Relaxed structures: CsCuF3

In CsCuF3, every Cu atom was replaced by Mg, Ni or Zn. Each began in the structure of CsCuF3, and the atoms and the lattice relaxed within its symmetry.

CsCuF3 (P4/mbm), spin-polarized, relaxed in HSE06:
{"group": "P4/mbm", "cell": {"a": 6.563, "c": 3.969}, "sites": [["Cs", "2a", 0, 0, 0], ["Cu", "2c", 0, 0.5, 0.5], ["F", "2d", 0, 0.5, 0], ["F", "4h", 0.1999, 0.6999, 0.5]]}

CsCuF3 (P4/mbm), spin-polarized, relaxed in PBEsol (doubtful):
{"group": "P4/mbm", "cell": {"a": 6.444, "c": 3.915}, "sites": [["Cs", "2a", 0, 0, 0], ["Cu", "2c", 0, 0.5, 0.5], ["F", "2d", 0, 0.5, 0], ["F", "4h", 0.2016, 0.7016, 0.5]]}

CsMgF3 (Pm-3m), relaxed in HSE06:
{"group": "Pm-3m", "cell": {"a": 4.21}, "sites": [["Cs", "1a", 0, 0, 0], ["F", "3c", 0, 0.5, 0.5], ["Mg", "1b", 0.5, 0.5, 0.5]]}

CsNiF3 (Pm-3m), spin-polarized, not the ground state, relaxed in HSE06:
{"group": "Pm-3m", "cell": {"a": 4.21}, "sites": [["Cs", "1a", 0, 0, 0], ["F", "3c", 0, 0.5, 0.5], ["Ni", "1b", 0.5, 0.5, 0.5]]}

CsNiF3 (Pm-3m), spin-polarized, not the ground state, relaxed in PBEsol:
{"group": "Pm-3m", "cell": {"a": 4.16}, "sites": [["Cs", "1a", 0, 0, 0], ["F", "3c", 0, 0.5, 0.5], ["Ni", "1b", 0.5, 0.5, 0.5]]}

CsNiF3 (Pm-3m), spin-polarized, not the ground state, relaxed in r2SCAN:
{"group": "Pm-3m", "cell": {"a": 4.185}, "sites": [["Cs", "1a", 0, 0, 0], ["F", "3c", 0, 0.5, 0.5], ["Ni", "1b", 0.5, 0.5, 0.5]]}

CsZnF3 (Pm-3m), unstable to distortion according to a learned potential, relaxed in HSE06:
{"group": "Pm-3m", "cell": {"a": 4.244}, "sites": [["Cs", "1a", 0, 0, 0], ["F", "3c", 0, 0.5, 0.5], ["Zn", "1b", 0.5, 0.5, 0.5]]}
